Relaxed surfaces of Hf5BN4 (Cmcm)

Miller indices refer to the conventional cell with roughly a = 3.2 Å, b = 45.9 Å, c = 3.2 Å. A slab's termination, or an adsorbate's site, needn't be the most stable one. Unless it was free, the lattice is the bulk crystal's, which may come from another functional.

A (010) slab with BHf beyond the crystal's formula (4 B, 16 Hf and 12 N atoms), relaxed in r2SCAN:
32
Lattice="3.1857 0 0 0 3.2506 0 0 0 49.4043" pbc="T T F"
N 2.389 0 7.442
Hf 0.796 1.625 7.569
N 0.796 1.625 9.607
Hf 2.389 0 9.799
Hf 0.796 1.625 11.887
B 2.389 0 12.795
B 0.796 0 13.722
Hf 2.389 1.625 14.608
Hf 0.796 0 16.733
N 2.389 1.625 16.859
N 0.796 0 19.04
Hf 2.389 1.625 19.016
Hf 0.796 0 21.338
N 2.389 1.625 21.286
N 0.796 0 23.583
Hf 2.389 1.625 23.567
Hf 0.796 0 25.837
N 2.389 1.625 25.821
N 0.796 0 28.118
Hf 2.389 1.625 28.066
Hf 0.796 0 30.389
N 2.389 1.625 30.364
N 0.796 0 32.545
Hf 2.389 1.625 32.671
Hf 0.796 0 34.797
B 2.389 1.625 35.682
B 0.796 1.625 36.609
Hf 2.389 0 37.517
Hf 0.796 1.625 39.605
N 2.389 0 39.798
Hf 2.389 0 41.835
N 0.796 1.625 41.962

A (010) slab with Hf2N2 beyond the crystal's formula (2 B, 12 Hf and 10 N atoms), relaxed in r2SCAN:
24
Lattice="3.1857 0 0 0 3.2506 0 0 0 40.1549" pbc="T T F"
N 0.796 0 7.453
Hf 2.389 1.625 7.641
N 2.389 1.625 9.747
Hf 0.796 0 9.802
Hf 2.389 1.625 11.979
N 0.796 0 12.087
Hf 0.796 0 14.342
N 2.389 1.625 14.276
N 0.796 0 16.491
Hf 2.389 1.625 16.591
Hf 0.796 0 18.725
B 2.389 1.625 19.609
B 0.796 1.625 20.546
Hf 2.389 0 21.43
Hf 0.796 1.625 23.564
N 2.389 0 23.664
Hf 2.389 0 25.813
N 0.796 1.625 25.879
N 2.389 0 28.068
Hf 0.796 1.625 28.176
Hf 2.389 0 30.353
N 0.796 1.625 30.408
Hf 0.796 1.625 32.514
N 2.389 0 32.702

A (010) slab (2 B, 10 Hf and 8 N atoms), relaxed in r2SCAN:
20
Lattice="3.1857 0 0 0 3.2506 0 0 0 35.6406" pbc="T T F"
N 2.389 1.625 7.427
Hf 0.796 0 7.629
N 0.796 0 9.791
Hf 2.389 1.625 9.753
Hf 0.796 0 12.052
N 2.389 1.625 12.062
N 0.796 0 14.209
Hf 2.389 1.625 14.374
Hf 0.796 0 16.474
B 2.389 1.625 17.342
B 0.796 1.625 18.299
Hf 2.389 0 19.166
Hf 0.796 1.625 21.267
N 2.389 0 21.432
Hf 2.389 0 23.589
N 0.796 1.625 23.578
N 2.389 0 25.85
Hf 0.796 1.625 25.888
Hf 2.389 0 28.011
N 0.796 1.625 28.213
